Relaxed structures from a DFT study of these cases:
- a 2-atom Ir cluster on Si(111), with one CH3 on each top Si atom
- a single Ir adatom on Si(111), with one CH3 on each top Si atom
- a 3-atom Ir cluster on Si(111), with one CH3 on each top Si atom
- a 4-atom Ir cluster on Si(111), with one CH3 on each top Si atom
- a 5-atom Ir cluster on Si(111), with one CH3 on each top Si atom
- a 6-atom Ir cluster on Si(111), with one CH3 on each top Si atom

They can include metastable forms and reference structures, such as a clean host or a free molecule. Learned potentials proposed many of the starting structures, and made any amorphous part.

A slab (C9H36Ir6Si54, net moment 6 μB), relaxed in PBEsol with the first 27 atoms held:
105
Lattice="11.531 0 0 -5.7655 9.9861 0 0 0 29.4" pbc="T T F"
H 1.919 1.111 2
H 5.762 1.111 2
H 9.606 1.111 2
H -0.003 4.44 2
H 3.841 4.44 2
H 7.684 4.44 2
H -1.925 7.769 2
H 1.919 7.769 2
H 5.762 7.769 2
Si 1.919 1.111 3.496
Si 5.762 1.111 3.496
Si 9.606 1.111 3.496
Si -0.003 4.44 3.496
Si 3.841 4.44 3.496
Si 7.684 4.44 3.496
Si -1.925 7.769 3.496
Si 1.919 7.769 3.496
Si 5.762 7.769 3.496
Si 3.841 0.002 4.28
Si 7.684 0.002 4.28
Si 11.528 0.002 4.28
Si 1.919 3.33 4.28
Si 5.762 3.33 4.28
Si 9.606 3.33 4.28
Si -0.003 6.659 4.28
Si 3.841 6.659 4.28
Si 7.684 6.659 4.28
Si 3.838 0.002 6.627
Si 7.686 0.003 6.628
Si 11.529 0 6.626
Si -1.921 3.332 6.624
Si 1.918 3.329 6.618
Si 5.765 3.333 6.626
Si -0.008 6.659 6.625
Si 3.842 6.66 6.626
Si 7.684 6.659 6.626
Si 0.001 2.22 7.401
Si 3.841 2.224 7.398
Si 7.688 2.223 7.404
Si -1.928 5.549 7.412
Si 1.917 5.548 7.394
Si 5.763 5.551 7.412
Si -3.847 8.877 7.413
Si -0.004 8.879 7.406
Si 3.841 8.878 7.412
Si 0.003 2.223 9.743
Si 3.82 2.233 9.744
Si 1.913 5.534 9.737
Si 7.705 2.232 9.751
Si -1.928 5.549 9.76
Si 5.766 5.552 9.76
Si -3.849 8.877 9.762
Si -0.018 8.873 9.756
Si 3.857 8.89 9.762
Si 5.762 1.126 10.477
Si -0.008 4.437 10.55
Si 3.841 4.449 10.547
Si 1.922 7.763 10.491
Si 1.915 1.109 10.551
Si 9.621 1.121 10.551
Si 7.682 4.442 10.562
Si -1.934 7.763 10.563
Si 5.764 7.766 10.566
C 9.682 1.15 12.443
C 5.692 1.198 12.41
C 1.868 7.596 12.423
C 1.935 1.113 12.454
C -0.021 4.408 12.452
C 7.662 4.428 12.466
C 3.809 4.471 12.451
C -1.935 7.734 12.467
C 5.772 7.772 12.468
H 6.556 0.483 12.676
H 4.681 0.866 12.703
H 5.899 2.236 12.707
H 2.429 6.685 12.685
H 0.791 7.499 12.672
H 2.57 0.303 12.847
H 10.336 0.353 12.834
H 2.322 2.067 12.845
H 10.077 2.113 12.803
H 0.619 3.6 12.838
H -1.041 4.236 12.829
H 2.785 4.326 12.831
H 6.63 4.354 12.845
H 4.186 5.43 12.84
H -1.353 6.88 12.85
H 2.44 8.561 12.773
H 0.922 0.969 12.859
H 8.7 1.001 12.926
H 8.228 3.575 12.877
H 4.435 3.674 12.88
H 0.337 5.356 12.882
H 8.099 5.354 12.871
H 6.391 6.949 12.859
H -2.961 7.634 12.853
H 4.759 7.667 12.891
H -1.5 8.648 12.908
H 6.184 8.718 12.854
Ir 1.868 8.434 14.54
Ir 6.286 0.466 14.551
Ir 8.023 1.542 15.922
Ir 3.538 9.61 15.911
Ir 1.722 8.381 16.945
Ir 6.191 0.331 16.955

A slab (C9H36Ir6Si54, net moment 6 μB), relaxed in rev-vdW-DF2 with the first 27 atoms held:
105
Lattice="11.531 0 0 -5.7655 9.9861 0 0 0 29.4" pbc="T T F"
H 1.919 1.111 2
H 5.762 1.111 2
H 9.606 1.111 2
H -0.003 4.44 2
H 3.841 4.44 2
H 7.684 4.44 2
H -1.925 7.769 2
H 1.919 7.769 2
H 5.762 7.769 2
Si 1.919 1.111 3.496
Si 5.762 1.111 3.496
Si 9.606 1.111 3.496
Si -0.003 4.44 3.496
Si 3.841 4.44 3.496
Si 7.684 4.44 3.496
Si -1.925 7.769 3.496
Si 1.919 7.769 3.496
Si 5.762 7.769 3.496
Si 3.841 0.002 4.28
Si 7.684 0.002 4.28
Si 11.528 0.002 4.28
Si 1.919 3.33 4.28
Si 5.762 3.33 4.28
Si 9.606 3.33 4.28
Si -0.003 6.659 4.28
Si 3.841 6.659 4.28
Si 7.684 6.659 4.28
Si -0.001 0 6.636
Si 3.837 0.002 6.637
Si 7.686 0.002 6.638
Si -1.921 3.332 6.635
Si 1.918 3.329 6.629
Si 5.764 3.333 6.636
Si -0.007 6.657 6.636
Si 3.842 6.657 6.636
Si 7.684 6.658 6.638
Si 0.001 2.22 7.424
Si 3.839 2.224 7.421
Si 7.687 2.224 7.422
Si -1.927 5.548 7.436
Si 1.917 5.547 7.419
Si 5.763 5.55 7.436
Si -3.847 8.876 7.436
Si -0.005 8.878 7.425
Si 3.842 8.876 7.428
Si 0.006 2.224 9.777
Si 3.824 2.23 9.777
Si 7.702 2.231 9.777
Si -1.927 5.547 9.795
Si 1.915 5.536 9.774
Si 5.766 5.55 9.795
Si -3.848 8.876 9.796
Si -0.017 8.871 9.783
Si 3.858 8.887 9.785
Si 5.764 1.12 10.516
Si 1.924 7.768 10.527
Si 1.918 1.108 10.593
Si 9.619 1.119 10.574
Si -0.006 4.437 10.592
Si 3.842 4.445 10.589
Si 7.683 4.439 10.601
Si -1.932 7.762 10.6
Si 5.764 7.765 10.602
C 1.935 1.111 12.506
C 9.653 1.128 12.476
C 5.704 1.192 12.451
C -0.02 4.407 12.505
C 7.668 4.418 12.514
C 3.811 4.461 12.505
C 1.874 7.623 12.464
C -1.928 7.747 12.514
C 5.758 7.769 12.515
H 0.814 7.492 12.735
H 6.522 0.471 12.77
H 4.694 0.892 12.771
H 5.938 2.217 12.762
H 2.465 6.746 12.751
H 2.371 8.589 12.842
H 2.562 0.296 12.899
H 10.297 0.329 12.871
H 0.922 0.974 12.912
H 8.659 0.975 12.924
H 2.329 2.058 12.9
H 10.033 2.084 12.863
H 0.609 3.593 12.892
H 8.235 3.566 12.918
H 4.426 3.655 12.929
H -1.04 4.247 12.883
H 2.788 4.328 12.885
H 6.641 4.343 12.9
H 0.349 5.349 12.935
H 8.107 5.339 12.924
H 4.199 5.412 12.899
H -1.339 6.905 12.905
H 6.372 6.948 12.912
H -2.95 7.644 12.907
H 4.742 7.657 12.923
H -1.501 8.669 12.938
H 6.161 8.712 12.91
Ir 6.273 0.462 14.737
Ir 1.884 8.436 14.715
Ir 8.075 1.611 15.997
Ir 3.624 9.677 15.969
Ir 1.86 8.44 17.137
Ir 6.288 0.388 17.154
